Relaxed surfaces of RuZn3 (P63/mmc)

Miller indices refer to the conventional cell with roughly a = 5.3 Å, c = 4.3 Å. A slab's termination, or an adsorbate's site, needn't be the most stable one. Unless it was free, the lattice is the bulk crystal's, which may come from another functional.

A (10-10) slab (4 Ru and 12 Zn atoms), relaxed in RPBE:
16
Lattice="4.4225 0 0 0 5.4686 0 0 0 22.2788" pbc="T T F"
Zn 3.317 1.46 7.242
Zn 3.317 4.008 7.242
Zn 1.106 0 7.791
Ru 1.106 2.734 8.079
Ru 3.317 0 9.549
Zn 3.317 2.734 9.601
Zn 1.106 1.302 10.309
Zn 1.106 4.166 10.309
Zn 3.317 1.302 11.97
Zn 3.317 4.166 11.97
Ru 1.106 0 12.73
Zn 1.106 2.734 12.678
Ru 3.317 2.734 14.2
Zn 3.317 0 14.488
Zn 1.106 1.46 15.037
Zn 1.106 4.008 15.037

A (10-10) slab with H added as an adsorbate (1 H, 8 Ru and 24 Zn atoms), relaxed in RPBE with the first 16 atoms held:
33
Lattice="4.4225 5.4686 0 -4.4225 5.4686 0 0 0 22.2788" pbc="T T F"
Zn -1.106 1.46 5.992
Zn -1.106 4.008 5.992
Zn -1.106 6.929 5.992
Zn -1.106 9.477 5.992
Zn -3.317 5.469 6.541
Zn 1.106 5.469 6.541
Ru 1.106 2.734 6.829
Ru 1.106 8.203 6.829
Ru -1.106 5.469 8.299
Ru 3.317 5.469 8.299
Zn -1.106 2.734 8.351
Zn -1.106 8.203 8.351
Zn -3.317 4.166 9.059
Zn 1.106 4.166 9.059
Zn -3.317 6.771 9.059
Zn 1.106 6.771 9.059
Zn -1.106 4.162 10.712
Zn 3.316 4.155 10.719
Zn -1.106 6.78 10.719
Zn 3.316 6.773 10.711
Zn 1.127 2.733 11.428
Zn 1.082 8.202 11.428
Ru -3.318 5.469 11.489
Ru 1.105 5.469 11.489
Ru -1.107 2.73 12.94
Ru -1.107 8.196 13.065
Zn -1.107 5.452 13.219
Zn 3.316 5.473 13.22
Zn 1.074 1.451 13.773
Zn 1.075 4.009 13.771
Zn 1.136 6.919 13.773
Zn 1.134 9.478 13.772
H -1.106 8.181 14.699

A (10-10) slab with H added as an adsorbate (1 H, 8 Ru and 24 Zn atoms), relaxed in RPBE with the first 16 atoms held:
33
Lattice="4.4225 5.4686 0 -4.4225 5.4686 0 0 0 22.2788" pbc="T T F"
Zn -1.106 1.46 5.992
Zn -1.106 4.008 5.992
Zn -1.106 6.929 5.992
Zn -1.106 9.477 5.992
Zn -3.317 5.469 6.541
Zn 1.106 5.469 6.541
Ru 1.106 2.734 6.829
Ru 1.106 8.203 6.829
Ru -1.106 5.469 8.299
Ru 3.317 5.469 8.299
Zn -1.106 2.734 8.351
Zn -1.106 8.203 8.351
Zn -3.317 4.166 9.059
Zn 1.106 4.166 9.059
Zn -3.317 6.771 9.059
Zn 1.106 6.771 9.059
Zn -1.097 4.16 10.706
Zn 3.308 4.16 10.706
Zn -1.097 6.778 10.706
Zn 3.308 6.778 10.706
Zn 1.106 2.694 11.473
Ru -3.317 5.469 11.45
Ru 1.106 5.469 11.486
Zn 1.106 8.244 11.473
Ru -1.106 2.734 12.93
Ru -1.106 8.203 12.93
Zn -1.077 5.469 13.176
Zn 3.288 5.469 13.176
Zn 1.106 3.936 13.804
Zn 1.106 7.001 13.804
Zn -3.317 4.108 13.992
Zn -3.317 6.829 13.992
H -3.317 5.469 15.117

A (10-10) slab with S added as an adsorbate (8 Ru, 1 S and 24 Zn atoms), relaxed in RPBE with the first 16 atoms held:
33
Lattice="4.4225 5.4686 0 -4.4225 5.4686 0 0 0 22.2788" pbc="T T F"
Zn -1.106 1.46 5.992
Zn -1.106 4.008 5.992
Zn -1.106 6.929 5.992
Zn -1.106 9.477 5.992
Zn -3.317 5.469 6.541
Zn 1.106 5.469 6.541
Ru 1.106 2.734 6.829
Ru 1.106 8.203 6.829
Ru -1.106 5.469 8.299
Ru 3.317 5.469 8.299
Zn -1.106 2.734 8.351
Zn -1.106 8.203 8.351
Zn -3.317 4.166 9.059
Zn 1.106 4.166 9.059
Zn -3.317 6.771 9.059
Zn 1.106 6.771 9.059
Zn -1.105 4.178 10.676
Zn 3.315 4.166 10.706
Zn -1.107 6.786 10.707
Zn 3.316 6.774 10.786
Zn 1.136 8.183 11.449
Zn 1.071 2.71 11.456
Ru -3.295 5.457 11.488
Ru 1.084 5.461 11.488
Ru -1.109 8.197 12.936
Ru -1.113 2.931 13.011
Zn 3.316 5.413 13.196
Zn -1.108 5.538 13.259
Zn 1.163 4.062 13.762
Zn 1.041 9.53 13.766
Zn 1.151 1.48 13.876
Zn 1.065 6.948 13.855
S -1.083 1.562 15.01

A (10-10) slab with S added as an adsorbate (8 Ru, 1 S and 24 Zn atoms), relaxed in RPBE with the first 16 atoms held:
33
Lattice="4.4225 5.4686 0 -4.4225 5.4686 0 0 0 22.2788" pbc="T T F"
Zn -1.106 1.46 5.992
Zn -1.106 4.008 5.992
Zn -1.106 6.929 5.992
Zn -1.106 9.477 5.992
Zn -3.317 5.469 6.541
Zn 1.106 5.469 6.541
Ru 1.106 2.734 6.829
Ru 1.106 8.203 6.829
Ru -1.106 5.469 8.299
Ru 3.317 5.469 8.299
Zn -1.106 2.734 8.351
Zn -1.106 8.203 8.351
Zn -3.317 4.166 9.059
Zn 1.106 4.166 9.059
Zn -3.317 6.771 9.059
Zn 1.106 6.771 9.059
Zn -1.072 1.328 10.719
Zn -1.072 4.141 10.719
Zn 3.347 4.166 10.686
Zn -1.076 6.772 10.686
Zn 1.125 8.203 11.398
Zn 1.087 2.735 11.511
Ru -3.264 5.484 11.501
Ru 1.159 5.453 11.501
Ru -1.061 8.204 12.912
Ru -1.195 2.736 13.007
Zn -1.062 5.481 13.133
Zn 3.361 5.459 13.133
Zn 1.238 4.101 13.845
Zn -3.184 6.838 13.845
Zn 1.082 6.916 13.777
Zn 1.082 9.492 13.777
S -0.06 2.735 15.189
